Relaxed structures from a DFT study of these cases:
- MoO2Cl2 adsorbed on a full inhibitor layer of butanethiol (bound by BuSH + OH* → C4H9S* + H2O; 4.1 per nm²) on amorphous MoO3 with 4.1 OH per nm² (a model of molybdenum's native oxide)
- the reaction [C4H9S]* + MoO2Cl2 → Cl* + [C4H9S]MoO2Cl at a full inhibitor layer of butanethiol (bound by BuSH + OH* → C4H9S* + H2O; 4.1 per nm²) on amorphous MoO3 with 4.1 OH per nm² (a model of molybdenum's native oxide)
- MoO2Cl2 adsorbed on a full inhibitor layer of butanethiol (bound by BuSH + OH* → C4H9S* + H2O; 4.1 per nm²), less one molecule per cell, on amorphous MoO3 with 4.1 OH per nm² (a model of molybdenum's native oxide)
- the reaction O-H* + MoO2Cl2 → O-MoO2Cl* + HCl at a full inhibitor layer of butanethiol (bound by BuSH + OH* → C4H9S* + H2O; 4.1 per nm²), less one molecule per cell, on amorphous MoO3 with 4.1 OH per nm² (a model of molybdenum's native oxide)
- the reaction [C4H9S]* + MoO2Cl2 → Cl* + [C4H9S]MoO2Cl at a full inhibitor layer of butanethiol (bound by BuSH + OH* → C4H9S* + H2O; 4.1 per nm²), less one molecule per cell, on amorphous MoO3 with 4.1 OH per nm² (a model of molybdenum's native oxide)

They can include metastable forms and reference structures, such as a clean host or a free molecule. Learned potentials proposed many of the starting structures, and made any amorphous part.

A slab (C20H46Mo24O70S5), relaxed in r2SCAN+rVV10 with the first 43 atoms held:
165
Lattice="13 0 0 -6.5 11.2583 0 0 0 30" pbc="T T F"
O -2.151 4.494 6
O -0.95 9.185 7.229
O 8.567 1.091 7.396
Mo -2.117 4.834 7.626
O -1.539 6.527 7.747
O 6.435 5.624 7.984
O 9.152 5.327 8.115
O -0.499 4.087 8.322
O 10.257 3.019 8.43
O 5.813 8.746 8.506
O 2.169 2.164 8.592
O 3.189 4.625 8.637
Mo -1.074 8.255 8.609
O 0.763 7.199 8.722
Mo 8.963 1.84 8.828
O 2.924 8.847 8.979
O 7.749 3.328 9.081
Mo 7.602 5.463 9.164
O -2.623 8.65 9.317
O 4.824 2.537 9.488
Mo 2.947 3.269 9.6
O 0.022 9.267 9.84
O 9.829 0.616 9.915
O -0.38 1.605 9.937
O 7.693 7.056 9.885
Mo 1.635 8.255 9.87
Mo -0.291 3.282 9.985
O -5.095 9.765 10.029
O 7.378 1.193 10.089
Mo 6.277 8.704 10.109
O -2.503 11.09 10.23
Mo 6.331 2.698 10.397
O 1.331 3.843 10.587
O 6.424 4.612 10.554
O -1.199 6.78 10.633
O 5.244 7.024 10.683
O 5.21 9.742 10.908
Mo -3.538 9.984 10.949
O 9.081 5.018 10.977
O -1.529 3.874 11.064
O 2.178 7.141 11.236
O 3.85 4.557 11.278
O 2.118 9.838 11.312
O 3.014 2.059 11.446
Mo 9.011 0.251 11.626
O 9.076 2.454 11.733
Mo 4.895 5.769 11.892
O -2.713 8.586 11.94
O 5.987 2.453 12.059
Mo 9.666 4.055 12.295
Mo -1.506 7.237 12.257
O -4.105 10.89 12.349
O 7.3 8.279 12.368
O 10.301 0.193 12.686
O 0.158 7.742 12.75
O 7.518 0.493 12.879
O 0.77 1.94 12.942
O -2.136 5.749 12.951
Mo 2.694 1.669 13.113
O 6.114 5.1 13.074
O 3.935 6.689 13.085
Mo 1.989 7.21 13.237
O 4.541 0.832 13.499
O 11.093 3.104 13.541
O 8.586 4.416 13.619
Mo 6.23 1.19 13.949
O 3.162 3.076 13.907
Mo 7.185 8.39 14.093
Mo -0.537 2.198 14.216
O 1.557 5.862 14.161
O -1.87 8.108 14.329
O 2.283 8.527 14.255
O 5.742 9.343 14.508
O 6.6 2.844 14.609
O 7.036 6.744 14.8
O 2.143 0.655 14.859
O 11.96 0.657 14.945
Mo 6.72 4.785 14.894
O -4.4 9.077 14.879
O 6.356 0.247 15.369
O 0.172 3.105 15.446
O 5.271 4.868 15.715
O 3.223 10.774 15.699
H -1.643 10.851 15.855
Mo -2.336 8.306 15.982
Mo 4.799 10.342 16.043
O -2.442 10.336 16.122
O 7.92 4.761 16.264
O -3.224 6.673 16.255
Mo -4.423 11.036 16.426
H 7.59 2.196 16.56
H 2.071 8.646 16.603
O 6.883 10.529 16.624
S 4.381 8.13 16.672
S 9.877 2.71 16.89
H 2.197 6.177 16.939
O -0.918 8.065 16.856
S -1.045 5.103 17.081
Mo 9.652 5.009 17.199
H 8.465 0.89 17.348
C 8.271 1.964 17.378
C 2.701 8.215 17.385
O 2.303 0.972 17.59
H 7.824 7.129 17.669
C 2.206 6.843 17.807
H -0.525 2.966 17.921
H 6.85 8.545 18.014
S -3.827 9.087 17.97
H 1.158 6.977 18.105
H 0.761 4.143 18.202
H 2.738 8.928 18.215
S 4.427 11.183 18.185
C -0.314 3.972 18.302
C 7.755 8.014 18.307
H 4.016 6.004 18.614
C 7.673 2.386 18.707
H 7.445 3.456 18.69
H 6.707 1.874 18.79
O 9.261 5.126 18.827
H 6.686 10.849 18.927
C 2.996 6.219 18.953
H 2.557 5.246 19.198
C 5.701 10.685 19.366
H 6.792 5.724 19.522
H 5.574 9.607 19.525
H -1.166 6.255 19.627
C -0.796 4.141 19.731
H 5.662 7.047 19.716
H 9.544 2.435 19.756
H -1.84 3.821 19.802
C 7.726 7.637 19.78
C 8.528 2.062 19.924
H 8.618 0.975 20.023
H 3.595 8.01 20.044
C 6.611 6.646 20.084
H 8.689 7.208 20.071
C 3.033 7.087 20.207
H -0.214 3.447 20.35
C -0.664 5.549 20.297
H 0.392 5.835 20.313
H 12.102 1.274 20.45
H 7.596 8.545 20.381
H 2.025 7.374 20.517
C 12.031 0.203 20.664
H 3.506 6.565 21.04
H 11.029 0.035 21.073
H 7.919 3.757 21.113
C 7.963 2.669 21.198
H -5.42 11.186 21.253
H 6.949 2.31 21.392
C 6.504 6.341 21.571
H -2.322 5.392 21.674
C -1.261 5.655 21.692
C 6.585 11.077 21.697
H 5.753 5.574 21.771
H 7.458 5.983 21.966
H 6.474 10.017 21.951
H 8.576 2.425 22.068
H -1.173 6.667 22.09
H 6.228 7.235 22.136
H -0.763 4.977 22.391
H 0.126 1.724 22.728
C -0.018 0.666 22.958
H 12 0.56 23.423
H 0.734 0.38 23.694

A slab (C20H46Mo24O70S5), relaxed in r2SCAN+rVV10 with the first 43 atoms held:
165
Lattice="13 0 0 -6.5 11.2583 0 0 0 30" pbc="T T F"
O -2.151 4.494 6
O -0.95 9.185 7.229
O 8.567 1.091 7.396
Mo -2.117 4.834 7.626
O -1.539 6.527 7.747
O 6.435 5.624 7.984
O 9.152 5.327 8.115
O -0.499 4.087 8.322
O 10.257 3.019 8.43
O 5.813 8.746 8.506
O 2.169 2.164 8.592
O 3.189 4.625 8.637
Mo -1.074 8.255 8.609
O 0.763 7.199 8.722
Mo 8.963 1.84 8.828
O 2.924 8.847 8.979
O 7.749 3.328 9.081
Mo 7.602 5.463 9.164
O -2.623 8.65 9.317
O 4.824 2.537 9.488
Mo 2.947 3.269 9.6
O 0.022 9.267 9.84
O 9.829 0.616 9.915
O -0.38 1.605 9.937
O 7.693 7.056 9.885
Mo 1.635 8.255 9.87
Mo -0.291 3.282 9.985
O -5.095 9.765 10.029
O 7.378 1.193 10.089
Mo 6.277 8.704 10.109
O -2.503 11.09 10.23
Mo 6.331 2.698 10.397
O 1.331 3.843 10.587
O 6.424 4.612 10.554
O -1.199 6.78 10.633
O 5.244 7.024 10.683
O 5.21 9.742 10.908
Mo -3.538 9.984 10.949
O 9.081 5.018 10.977
O -1.529 3.874 11.064
O 2.178 7.141 11.236
O 3.85 4.557 11.278
O 2.118 9.838 11.312
O 3.018 2.062 11.459
Mo 9.018 0.251 11.629
O 9.082 2.45 11.737
Mo 4.893 5.77 11.89
O -2.706 8.593 11.951
O 5.988 2.45 12.058
Mo 9.666 4.056 12.296
Mo -1.509 7.234 12.258
O -4.106 10.888 12.348
O 7.295 8.286 12.374
O 10.311 0.19 12.684
O 0.151 7.742 12.759
O 7.528 0.491 12.885
O 0.779 1.935 12.942
O -2.138 5.742 12.945
Mo 2.704 1.658 13.125
O 6.128 5.103 13.052
O 3.927 6.671 13.093
Mo 1.958 7.116 13.232
O 4.549 0.817 13.493
O 11.106 3.117 13.533
O 8.591 4.414 13.623
O 3.172 3.058 13.931
Mo 6.235 1.184 13.951
O 1.499 5.675 13.982
Mo 7.16 8.403 14.098
Mo -0.51 2.247 14.217
O -1.892 8.053 14.366
O 2.22 8.311 14.402
O 5.727 9.389 14.496
O 6.604 2.842 14.602
O 6.982 6.757 14.801
O 2.149 0.64 14.871
Mo 6.699 4.786 14.878
O -4.422 9.066 14.891
O 11.978 0.734 15.012
O 6.355 0.243 15.371
O 0.216 3.2 15.399
O 3.189 10.779 15.563
O 5.235 4.842 15.671
H -1.644 10.807 15.854
Mo -2.309 8.267 16.03
Mo 4.754 10.391 15.992
O -2.436 10.291 16.133
O 7.873 4.776 16.26
O -3.196 6.63 16.345
H 3.2 5.881 16.36
Mo -4.43 11.008 16.437
H 7.488 2.28 16.648
O 6.875 10.538 16.647
S 4.429 8.199 16.72
S 9.81 2.698 16.785
H 1.561 5.525 16.803
H 2.062 8.401 16.768
O -0.875 8.048 16.878
H 8.416 0.846 17.035
H 2.964 3.514 17.189
S -1.094 5.016 17.232
Mo 9.591 4.962 17.244
C 2.564 5.653 17.22
C 8.257 1.888 17.312
C 2.802 8.181 17.542
O 2.337 0.934 17.604
H 7.851 7.06 17.65
H 6.856 8.485 17.834
H -0.887 2.751 17.853
C 3.069 4.37 17.86
H 0.637 3.632 17.971
S -3.843 9.043 17.976
H 4.128 4.467 18.113
S 4.336 11.211 18.148
C -0.421 3.67 18.232
C 2.579 6.829 18.198
C 7.723 7.969 18.239
H 5.743 2.251 18.319
H 2.799 9.008 18.261
H 6.607 3.77 18.42
H 1.627 6.883 18.742
C 7.834 2.045 18.775
H 2.535 4.141 18.788
C 6.507 2.788 18.895
O 9.106 4.983 18.852
H 3.358 6.669 18.952
H 5.433 9.327 19.02
H 7.739 1.049 19.22
H 6.461 10.757 19.156
C 5.447 10.384 19.313
H 8.604 2.567 19.35
H 6.53 5.772 19.446
H 5.46 7.154 19.447
C -0.63 3.8 19.729
C 7.538 7.65 19.715
C 6.342 6.731 19.94
H -0.205 1.723 20.039
H -1.7 3.761 19.958
H -0.27 4.776 20.074
H 8.443 7.18 20.11
H 1.179 2.761 20.264
C 6.049 2.949 20.335
H 7.401 8.583 20.273
H 5.092 3.472 20.388
H 2.878 10.182 20.407
C 0.105 2.683 20.464
C 4.969 10.545 20.749
H 5.923 1.976 20.816
H 3.804 8.739 20.778
H 6.778 3.52 20.916
H 11.347 0.346 20.994
C 3.676 9.795 21.048
C 6.053 6.51 21.418
H 5.766 10.17 21.403
H 5.197 5.849 21.563
H 6.911 6.06 21.921
H 5.835 7.457 21.919
C -0.152 2.699 21.963
H -1.22 2.608 22.18
H 0.195 3.633 22.411
H 0.362 1.877 22.465
C 3.264 9.91 22.508
H 2.336 9.373 22.704
H 3.111 10.955 22.789
H 4.033 9.501 23.168

A slab (C20Cl2H46Mo25O72S5), relaxed in r2SCAN+rVV10 with the first 43 atoms held:
170
Lattice="13 0 0 -6.5 11.2583 0 0 0 30" pbc="T T F"
O -2.151 4.494 6
O -0.95 9.185 7.229
O 8.567 1.091 7.396
Mo -2.117 4.834 7.626
O -1.539 6.527 7.747
O 6.435 5.624 7.984
O 9.152 5.327 8.115
O -0.499 4.087 8.322
O 10.257 3.019 8.43
O 5.813 8.746 8.506
O 2.169 2.164 8.592
O 3.189 4.625 8.637
Mo -1.074 8.255 8.609
O 0.763 7.199 8.722
Mo 8.963 1.84 8.828
O 2.924 8.847 8.979
O 7.749 3.328 9.081
Mo 7.602 5.463 9.164
O -2.623 8.65 9.317
O 4.824 2.537 9.488
Mo 2.947 3.269 9.6
O 0.022 9.267 9.84
O 9.829 0.616 9.915
O -0.38 1.605 9.937
O 7.693 7.056 9.885
Mo 1.635 8.255 9.87
Mo -0.291 3.282 9.985
O -5.095 9.765 10.029
O 7.378 1.193 10.089
Mo 6.277 8.704 10.109
O -2.503 11.09 10.23
Mo 6.331 2.698 10.397
O 1.331 3.843 10.587
O 6.424 4.612 10.554
O -1.199 6.78 10.633
O 5.244 7.024 10.683
O 5.21 9.742 10.908
Mo -3.538 9.984 10.949
O 9.081 5.018 10.977
O -1.529 3.874 11.064
O 2.178 7.141 11.236
O 3.85 4.557 11.278
O 2.118 9.838 11.312
O 3.044 2.062 11.459
Mo 9.008 0.254 11.628
O 9.068 2.453 11.741
Mo 4.892 5.771 11.888
O -2.733 8.567 11.919
O 5.982 2.445 12.056
Mo 9.661 4.057 12.299
Mo -1.514 7.223 12.26
O 7.258 8.296 12.396
O -4.079 10.882 12.377
O 10.302 0.202 12.685
O 0.151 7.735 12.748
O 7.507 0.486 12.875
O 0.794 1.887 12.934
O -2.117 5.716 12.936
O 6.137 5.104 13.041
Mo 2.728 1.657 13.113
O 3.931 6.673 13.091
Mo 1.956 7.125 13.229
O 11.114 3.083 13.513
O 4.536 0.834 13.578
O 8.598 4.428 13.63
O 3.134 3.07 13.927
Mo 6.252 1.171 13.994
O 1.51 5.69 13.996
Mo 7.07 8.422 14.112
Mo -0.49 2.245 14.207
O -1.912 8.05 14.276
O 2.231 8.333 14.382
O 5.66 9.438 14.471
O 6.621 2.842 14.621
O 6.855 6.793 14.802
Mo 6.644 4.778 14.879
O 2.078 0.728 14.981
O -4.521 9.096 14.962
O 12.007 0.768 15.087
O 0.241 3.258 15.331
O 6.467 0.25 15.399
O 3.141 10.803 15.478
O 5.163 4.807 15.639
Mo -2.336 8.36 15.92
O -2.567 10.216 16.014
Mo 4.683 10.445 15.982
O 7.794 4.86 16.261
O -3.314 6.751 16.284
H 3.221 5.93 16.382
Mo -4.376 10.891 16.367
S 9.73 2.805 16.697
H 1.555 5.602 16.742
H 2.038 8.42 16.701
O 6.936 10.48 16.668
O -0.91 8.108 16.777
S 4.415 8.27 16.781
H 7.386 2.459 16.963
S -1.121 5.116 17.1
H -0.655 11.068 17.132
H 8.333 0.992 17.164
H 2.887 3.563 17.209
Mo 9.57 5.088 17.166
C 2.539 5.712 17.208
C 8.258 2.038 17.468
C 2.742 8.235 17.516
H -0.973 2.855 17.731
O 2.587 0.595 17.794
H 0.57 3.705 17.879
C 2.984 4.422 17.877
H 7.708 7.168 17.975
S 10.738 0.031 18.104
C -0.491 3.762 18.12
H 4.033 4.488 18.18
C 2.522 6.89 18.183
S -3.807 8.973 18.219
H 2.682 9.076 18.215
H 6.838 8.666 18.256
Cl -0.709 10.894 18.425
C 7.667 8.058 18.609
H 1.559 6.938 18.707
H 2.406 4.216 18.783
O 9.165 5.133 18.793
H 6.957 3.985 18.877
C 8.148 2.2 18.987
H 6.029 2.509 19.044
H 3.289 6.744 18.954
H 5.017 9.3 19.057
H 6.185 10.605 19.298
H 8.082 1.207 19.44
H 9.056 2.66 19.388
C 6.93 3.02 19.392
C 5.128 10.352 19.359
C -0.721 3.886 19.613
Mo -3.519 11.053 19.721
H -1.793 3.958 19.826
H 6.364 5.893 19.818
H 5.408 7.357 19.829
H -0.564 1.767 19.886
H -0.263 4.807 19.988
H 0.945 2.619 20.109
C 7.523 7.691 20.074
Cl 3.642 1.928 20.244
H 2.494 10.348 20.202
C -0.127 2.672 20.322
C 6.26 6.865 20.31
H 8.401 7.131 20.409
O -5.045 10.938 20.425
H 7.477 8.605 20.672
O -2.499 10.167 20.73
C 4.561 10.596 20.749
H 3.255 8.891 20.814
C 6.863 3.228 20.895
H 11.021 0.412 20.956
C 3.186 9.975 20.965
H 5.968 3.78 21.186
H 7.735 3.786 21.249
H 6.839 2.269 21.419
H 5.277 10.178 21.466
C -0.351 2.686 21.826
C 5.968 6.678 21.792
H 5.065 6.087 21.951
H -1.417 2.73 22.066
H 0.065 1.791 22.292
H 0.126 3.555 22.285
H 6.794 6.169 22.294
H 5.828 7.645 22.284
C 2.626 10.274 22.348
H 9.018 0.093 22.496
H 1.646 9.818 22.488
H 3.288 9.898 23.131

A slab (C20ClH45Mo25O72S5), relaxed in r2SCAN+rVV10 with the first 43 atoms held:
168
Lattice="13 0 0 -6.5 11.2583 0 0 0 30" pbc="T T F"
O -2.151 4.494 6
O -0.95 9.185 7.229
O 8.567 1.091 7.396
Mo -2.117 4.834 7.626
O -1.539 6.527 7.747
O 6.435 5.624 7.984
O 9.152 5.327 8.115
O -0.499 4.087 8.322
O 10.257 3.019 8.43
O 5.813 8.746 8.506
O 2.169 2.164 8.592
O 3.189 4.625 8.637
Mo -1.074 8.255 8.609
O 0.763 7.199 8.722
Mo 8.963 1.84 8.828
O 2.924 8.847 8.979
O 7.749 3.328 9.081
Mo 7.602 5.463 9.164
O -2.623 8.65 9.317
O 4.824 2.537 9.488
Mo 2.947 3.269 9.6
O 0.022 9.267 9.84
O 9.829 0.616 9.915
O -0.38 1.605 9.937
O 7.693 7.056 9.885
Mo 1.635 8.255 9.87
Mo -0.291 3.282 9.985
O -5.095 9.765 10.029
O 7.378 1.193 10.089
Mo 6.277 8.704 10.109
O -2.503 11.09 10.23
Mo 6.331 2.698 10.397
O 1.331 3.843 10.587
O 6.424 4.612 10.554
O -1.199 6.78 10.633
O 5.244 7.024 10.683
O 5.21 9.742 10.908
Mo -3.538 9.984 10.949
O 9.081 5.018 10.977
O -1.529 3.874 11.064
O 2.178 7.141 11.236
O 3.85 4.557 11.278
O 2.118 9.838 11.312
O 3.05 2.07 11.459
Mo 9.009 0.252 11.63
O 9.078 2.454 11.737
Mo 4.895 5.769 11.887
O -2.73 8.576 11.933
O 5.976 2.45 12.054
Mo 9.667 4.056 12.296
Mo -1.51 7.229 12.26
O 7.255 8.274 12.377
O -4.091 10.886 12.371
O 10.3 0.199 12.692
O 0.156 7.738 12.74
O 7.507 0.492 12.857
O -2.12 5.728 12.941
O 0.809 1.899 12.963
O 6.141 5.108 13.042
Mo 2.745 1.656 13.111
O 3.93 6.667 13.093
Mo 1.957 7.115 13.225
O 11.124 3.089 13.521
O 4.524 0.81 13.578
O 8.6 4.417 13.628
O 3.152 3.061 13.941
Mo 6.25 1.153 13.993
O 1.497 5.678 13.982
Mo 7.084 8.404 14.093
Mo -0.498 2.229 14.223
O -1.868 8.068 14.311
O 2.223 8.32 14.384
O 5.647 9.383 14.452
O 6.607 2.832 14.628
O 6.917 6.779 14.798
Mo 6.663 4.755 14.874
O -4.5 9.115 14.912
O 2.082 0.71 14.994
O 11.993 0.717 15.035
O 6.495 0.224 15.367
O 0.205 3.197 15.405
O 3.128 10.806 15.522
O 5.184 4.839 15.638
Mo -2.304 8.334 15.963
Mo 4.679 10.401 15.961
O -2.574 10.199 16.074
O -3.238 6.673 16.235
O 7.817 4.823 16.253
H 3.161 5.918 16.333
Mo -4.389 10.829 16.33
O 6.92 10.412 16.596
H 1.517 5.527 16.721
S 4.351 8.222 16.714
H 1.981 8.434 16.694
S 9.762 2.753 16.756
O -0.894 8.092 16.846
H 7.397 2.419 16.954
H 8.332 0.94 17.142
H 2.896 3.542 17.186
Mo 9.591 5.045 17.171
S -1.103 5.078 17.217
C 2.501 5.682 17.172
C 8.257 1.982 17.464
C 2.696 8.214 17.491
H 7.684 7.07 17.623
O 2.481 0.537 17.83
H -0.823 2.826 17.836
C 3.006 4.411 17.838
H 6.764 8.511 17.969
H 4.065 4.506 18.095
C 2.452 6.864 18.143
S -3.891 8.854 18.12
S 4.353 11.221 18.12
H 2.675 9.044 18.207
C -0.535 3.765 18.327
H 0.553 3.836 18.298
C 7.583 7.897 18.33
H 1.471 6.916 18.631
H 2.475 4.204 18.771
O 9.128 5.122 18.78
H 3.188 6.718 18.942
H 6.047 1.466 18.969
C 8.113 2.077 18.971
H 6.501 5.531 19.037
H 5.129 9.188 18.997
H 7.177 0.144 19.169
H 6.357 10.447 19.181
H 7.921 3.111 19.271
H 5.317 6.793 19.276
C 5.296 10.232 19.305
H 9.052 1.777 19.449
C 6.981 1.18 19.466
Mo -3.517 11.013 19.6
H 10.865 3.592 19.748
C -1.065 3.818 19.747
C 6.216 6.344 19.714
C 7.336 7.382 19.737
O -2.016 10.327 19.937
H 8.246 6.932 20.138
H -0.331 1.838 20.152
H -0.959 4.829 20.152
Cl 3.304 1.901 20.345
H 7.075 8.214 20.397
H 2.707 10.461 20.383
C -0.326 2.823 20.636
H 0.726 3.111 20.71
H 3.375 8.876 20.728
O -4.679 10.409 20.672
C 4.832 10.458 20.734
H 11.39 0.261 20.988
C 6.812 1.269 20.976
H 5.103 5.04 21.044
C 3.429 9.933 21.016
C 5.901 5.784 21.092
H 6.026 0.598 21.324
H 6.549 2.284 21.281
H 5.556 9.952 21.384
H 7.739 0.997 21.487
H 6.781 5.304 21.527
H 5.583 6.575 21.777
H 11.012 2.426 21.975
C -0.937 2.726 22.026
H -0.9 3.691 22.536
C 3.042 10.091 22.479
H -0.408 1.999 22.645
H 2.024 9.745 22.662
H 3.1 11.137 22.787
H 3.714 9.521 23.125

A slab (C20H46Mo24O70S5), relaxed in r2SCAN+rVV10 with the first 43 atoms held:
165
Lattice="13 0 0 -6.5 11.2583 0 0 0 30" pbc="T T F"
O -2.151 4.494 6
O -0.95 9.185 7.229
O 8.567 1.091 7.396
Mo -2.117 4.834 7.626
O -1.539 6.527 7.747
O 6.435 5.624 7.984
O 9.152 5.327 8.115
O -0.499 4.087 8.322
O 10.257 3.019 8.43
O 5.813 8.746 8.506
O 2.169 2.164 8.592
O 3.189 4.625 8.637
Mo -1.074 8.255 8.609
O 0.763 7.199 8.722
Mo 8.963 1.84 8.828
O 2.924 8.847 8.979
O 7.749 3.328 9.081
Mo 7.602 5.463 9.164
O -2.623 8.65 9.317
O 4.824 2.537 9.488
Mo 2.947 3.269 9.6
O 0.022 9.267 9.84
O 9.829 0.616 9.915
O -0.38 1.605 9.937
O 7.693 7.056 9.885
Mo 1.635 8.255 9.87
Mo -0.291 3.282 9.985
O -5.095 9.765 10.029
O 7.378 1.193 10.089
Mo 6.277 8.704 10.109
O -2.503 11.09 10.23
Mo 6.331 2.698 10.397
O 1.331 3.843 10.587
O 6.424 4.612 10.554
O -1.199 6.78 10.633
O 5.244 7.024 10.683
O 5.21 9.742 10.908
Mo -3.538 9.984 10.949
O 9.081 5.018 10.977
O -1.529 3.874 11.064
O 2.178 7.141 11.236
O 3.85 4.557 11.278
O 2.118 9.838 11.312
O 3.016 2.062 11.46
Mo 9.016 0.251 11.628
O 9.081 2.452 11.734
Mo 4.895 5.769 11.891
O -2.71 8.591 11.95
O 5.985 2.449 12.057
Mo 9.669 4.055 12.293
Mo -1.508 7.237 12.257
O -4.107 10.888 12.348
O 7.292 8.287 12.376
O 10.308 0.192 12.684
O 0.153 7.746 12.753
O 7.523 0.49 12.88
O 0.774 1.931 12.941
O -2.138 5.749 12.949
Mo 2.701 1.66 13.126
O 6.124 5.105 13.063
O 3.929 6.675 13.091
Mo 1.965 7.138 13.231
O 4.542 0.82 13.496
O 11.105 3.119 13.533
O 8.594 4.412 13.621
Mo 6.232 1.184 13.948
O 3.163 3.063 13.93
O 1.507 5.719 14.023
Mo 7.16 8.404 14.1
Mo -0.515 2.239 14.216
O -1.875 8.081 14.363
O 2.232 8.367 14.364
O 5.722 9.38 14.5
O 6.605 2.841 14.594
O 7.001 6.755 14.805
O 2.145 0.646 14.877
Mo 6.722 4.788 14.886
O -4.424 9.078 14.886
O 11.968 0.724 15.001
O 6.355 0.243 15.368
O 0.214 3.183 15.404
O 3.176 10.798 15.566
O 5.267 4.838 15.697
H -1.65 10.823 15.871
Mo -2.295 8.282 16.027
Mo 4.736 10.388 15.988
O -2.439 10.302 16.148
O 7.909 4.768 16.259
O -3.159 6.628 16.316
H 3.248 5.828 16.397
Mo -4.44 11.008 16.439
H 7.538 2.29 16.522
O 6.863 10.544 16.643
S 4.384 8.187 16.678
H 2.016 8.349 16.716
H 1.613 5.429 16.809
S 9.837 2.697 16.853
O -0.861 8.068 16.878
H 8.393 0.866 17.091
S -1.057 5.014 17.228
Mo 9.63 4.978 17.245
C 2.599 5.607 17.248
C 8.232 1.929 17.279
H 3.057 3.481 17.302
H 7.839 7.059 17.488
C 2.755 8.156 17.499
O 2.333 0.923 17.618
H 6.832 8.464 17.735
H -0.824 2.755 17.849
H 5.647 1.868 17.948
C 3.129 4.361 17.942
H 0.675 3.666 18.032
S -3.873 9.019 17.961
C 7.691 7.928 18.131
H 4.182 4.496 18.211
C 2.545 6.816 18.185
H 2.733 8.997 18.201
S 4.32 11.174 18.155
C -0.393 3.68 18.253
H 6.384 0.415 18.589
C 7.655 2.16 18.66
H 1.572 6.862 18.69
C 6.282 1.493 18.759
H 7.548 3.231 18.857
H 2.586 4.149 18.87
O 9.158 5.048 18.854
H 6.544 5.632 19.04
H 3.296 6.701 18.975
H 5.425 9.276 18.986
H 6.45 10.707 19.145
H 5.413 6.954 19.189
C 5.438 10.327 19.299
H 8.332 1.764 19.425
C 7.455 7.503 19.572
C -0.663 3.792 19.741
C 6.301 6.509 19.651
H -1.741 3.747 19.925
H -0.254 1.71 20.047
H 8.361 7.052 19.984
H 4.614 1.287 20.126
C 5.6 1.753 20.093
H -0.318 4.763 20.112
H 7.236 8.384 20.186
H 1.123 2.743 20.336
H 5.468 2.826 20.258
H 2.874 10.083 20.412
C 0.042 2.666 20.492
H 3.82 8.641 20.73
C 4.967 10.457 20.741
H 6.191 1.36 20.924
H 11.337 0.252 21.006
C 3.685 9.687 21.033
H 5.14 5.391 21.106
C 5.988 6.079 21.076
H 5.772 10.078 21.382
H 6.845 5.577 21.529
H 5.739 6.942 21.701
C -0.275 2.669 21.98
H -1.35 2.57 22.153
H 0.045 3.604 22.446
H 0.225 1.85 22.499
C 3.289 9.755 22.5
H 2.368 9.203 22.691
H 3.129 10.789 22.814
H 4.07 9.334 23.137
